Relaxed structures: Fm-3m SnF3(100) on Fm-3m PbS(100)

1 cell of SnF3(100) on 2 of PbS(100), with [01-1] along [001]; the film is strained by −3.2% and −3.2% in the plane and +0.1% along its normal. The learned potential PET-MAD placed the film on the substrate, for up to three pairs of terminations. DFT then relaxed up to 6 Å on each side of the interface, with the rest of the substrate held and the rest of the film rigid, and the same atoms of each slab alone.

The interface (30 F, 16 Pb, 16 S and 10 Sn atoms), relaxed in r2SCAN+rVV10:
72
Lattice="4.2033 4.2033 0 -4.2033 4.2033 0 0 0 56" pbc="T T F"
S 0.006 0.008 6.598
Pb -2.097 2.104 6.552
S 0.006 4.211 6.598
Pb -2.097 6.307 6.552
S -2.096 2.099 9.329
S -2.096 6.302 9.329
Pb -4.201 4.201 9.373
Pb 0.003 4.201 9.373
S 0 0 12.482
Pb -2.102 2.102 12.482
Pb 2.102 2.102 12.482
S 0 4.203 12.482
Pb 0 0 15.454
S -2.102 2.102 15.454
S 2.102 2.102 15.454
Pb 0 4.203 15.454
S 0 0 18.426
Pb -2.102 2.102 18.426
Pb 2.102 2.102 18.426
S 0 4.203 18.426
Pb 0 0 21.398
S -2.102 2.102 21.398
S 2.102 2.102 21.398
Pb 0 4.203 21.398
S 0.008 8.386 24.394
S 0.005 4.177 24.529
Pb -2.103 6.29 24.463
Pb 2.103 6.277 24.475
Pb 0.018 8.38 27.217
S -2.081 6.227 27.274
Pb -0.074 4.2 27.353
S 2.121 6.281 27.366
F -3.601 4.486 29.773
F -0.647 4.748 30.413
F 1.774 2.711 30.912
Sn 2.206 5.058 30.994
Sn -2.405 4.957 31.235
F -2.377 3.006 31.764
F -0.04 0.921 32.152
F -1.631 5.326 32.991
F 1.565 4.68 33.061
F -0.717 0.941 35.09
F 2.008 2.772 35.075
F -0.359 4.245 35.064
Sn -2.641 4.696 35.08
Sn 1.563 4.696 35.077
F 1.11 6.617 35.083
F 1.556 4.69 37.06
F -2.627 4.7 37.439
F 1.111 2.414 39.428
F -2.195 2.772 39.421
F 3.844 4.245 39.409
Sn -2.64 4.696 39.423
Sn 1.563 4.696 39.425
F -0.717 5.144 39.436
F -2.647 4.69 41.406
F 1.576 4.7 41.785
F -0.717 0.941 43.781
F 2.008 2.772 43.766
F -0.359 4.245 43.755
Sn -2.641 4.696 43.771
Sn 1.563 4.696 43.768
F 1.11 6.617 43.774
F 1.568 4.65 45.795
F -1.729 5.388 45.803
F 0.037 0.679 46.945
F -2.146 2.971 47.028
Sn -2.262 4.892 47.637
Sn 2.065 4.997 47.898
F 1.808 2.656 47.981
F -0.309 4.908 48.059
F -2.865 4.356 49.373

The strained slab of Fm-3m SnF3(100) alone (30 F and 10 Sn atoms), relaxed in r2SCAN+rVV10:
40
Lattice="4.2033 4.2033 0 -4.2033 4.2033 0 0 0 33.6" pbc="T T F"
F -2.888 4.32 6.832
F -0.357 4.795 8.175
F 1.813 2.593 8.252
Sn 1.995 4.923 8.331
Sn -2.315 4.824 8.579
F -0.028 0.655 9.226
F -2.248 2.893 9.166
F 1.562 4.59 10.425
F -1.786 5.284 10.409
F -0.388 4.165 12.44
F -0.746 0.861 12.467
F 1.979 2.693 12.452
Sn -2.669 4.617 12.457
Sn 1.535 4.616 12.454
F 1.082 6.538 12.459
F 1.527 4.611 14.437
F -2.656 4.621 14.816
F 1.082 2.335 16.805
F -2.224 2.693 16.797
F 3.815 4.165 16.786
Sn -2.669 4.616 16.799
Sn 1.534 4.617 16.802
F -0.746 5.065 16.812
F -2.676 4.611 18.782
F 1.547 4.621 19.161
F 1.979 2.693 21.143
F -0.388 4.165 21.131
Sn -2.669 4.617 21.147
Sn 1.535 4.616 21.145
F -0.746 0.861 21.158
F 1.082 6.538 21.15
F 1.539 4.571 23.171
F -1.757 5.309 23.18
F 0.009 0.6 24.322
F -2.174 2.892 24.405
Sn -2.291 4.813 25.014
Sn 2.036 4.918 25.275
F 1.78 2.577 25.358
F -0.337 4.829 25.435
F -2.894 4.277 26.75
